Relaxed structures from a DFT study of the aqueous cleavage of the Si-O bond of Si(OH)3-OH by two HF; 3 further explicit waters, its parts already together

They can include metastable forms and fragments. Learned potentials proposed many of the starting structures.

The reactants' complex (2 F, 12 H, 7 O and 1 Si atoms, singlet), relaxed in B3LYP-D4 in a continuum of water:
22
pbc="F F F"
O -0.492 -1.515 1.249
Si -1.816 -0.765 0.684
O -3.168 -1.312 1.414
O -1.675 0.822 1.149
O -1.989 -0.91 -0.929
F 0.178 -0.304 -2.354
F 0.473 1.945 -2.052
O 0.508 2.14 0.472
O 1.641 -1.436 -0.417
O 2.429 0.647 1.128
H 0.312 -1.571 0.671
H -3.505 -2.192 1.187
H -2.437 1.41 1.02
H -1.218 -0.7 -1.511
H 0.333 0.852 -2.225
H 0.492 2.123 -0.542
H -0.329 1.669 0.777
H 1.323 1.55 0.766
H 2.139 -2.229 -0.668
H 1.221 -1.092 -1.241
H 3.288 1.018 0.87
H 2.292 -0.149 0.553

The products' complex (2 F, 12 H, 7 O and 1 Si atoms, singlet), relaxed in B3LYP-D4 in a continuum of water:
22
pbc="F F F"
O -1.312 1.188 1.709
Si 0.307 1.236 1.644
O 0.919 -0.265 1.496
O 0.93 2.26 0.548
O -0.898 0.262 -2.462
F 0.731 1.857 3.065
F 1.198 1.156 -1.878
O -0.784 -2.364 0.829
O -2.236 -0.407 -0.289
O 2.685 -0.646 -0.433
H -1.772 0.668 1.001
H 1.66 -0.42 0.837
H 1.036 1.944 -0.379
H -0.784 -0.542 -2.997
H -1.423 -0.01 -1.645
H -1.836 -1.24 0.084
H -0.147 -1.699 1.177
H -1.17 -2.782 1.614
H 0.21 0.716 -2.156
H -3.181 -0.581 -0.414
H 2.291 -0.029 -1.087
H 3.576 -0.302 -0.265

An intermediate (2 F, 12 H, 7 O and 1 Si atoms, singlet), relaxed in B3LYP-D4 in a continuum of water:
22
pbc="F F F"
O -0.036 -1.582 0.624
Si -1.346 -1.015 -0.28
O -1.856 -1.887 -1.615
O -0.257 -0.08 -1.32
O -2.076 0.432 0.182
F 3.125 0.921 0.544
F -2.436 -1.897 0.749
O 1.033 1.896 -0.684
O 2.556 -1.367 0.289
O -0.821 2.744 0.889
H -0.279 -2.184 1.344
H -2.5 -2.578 -1.405
H 0.217 -0.603 -1.981
H -2.795 0.298 0.816
H 2.893 -0.116 0.457
H 1.844 1.606 -0.184
H 0.48 0.986 -0.977
H 0.401 2.358 -0.033
H 1.561 -1.463 0.415
H 2.973 -1.927 0.963
H -1.366 1.949 0.654
H -1.315 3.508 0.553

An intermediate (2 F, 12 H, 7 O and 1 Si atoms, singlet), relaxed in B3LYP-D4 in a continuum of water:
22
pbc="F F F"
O -0.408 -1.032 1.029
Si -1.728 -0.761 0.02
O -1.768 -1.515 -1.462
O -2.806 0.438 0.431
O -0.754 0.572 -0.823
F 2.576 1.686 1.309
F -2.643 -1.987 0.785
O 1.433 -0.139 -2.089
O 2.163 -0.581 0.559
O 0.038 2.563 0.676
H -0.552 -1.726 1.689
H -2.222 -2.37 -1.456
H -3.545 0.131 0.977
H -0.463 1.355 -0.255
H 2.438 0.724 1.018
H 0.044 0.284 -1.367
H 1.911 -0.432 -1.283
H 1.336 -0.934 -2.636
H 1.21 -0.8 0.777
H 2.714 -1.262 0.976
H 0.058 3.411 0.206
H 0.97 2.377 0.917
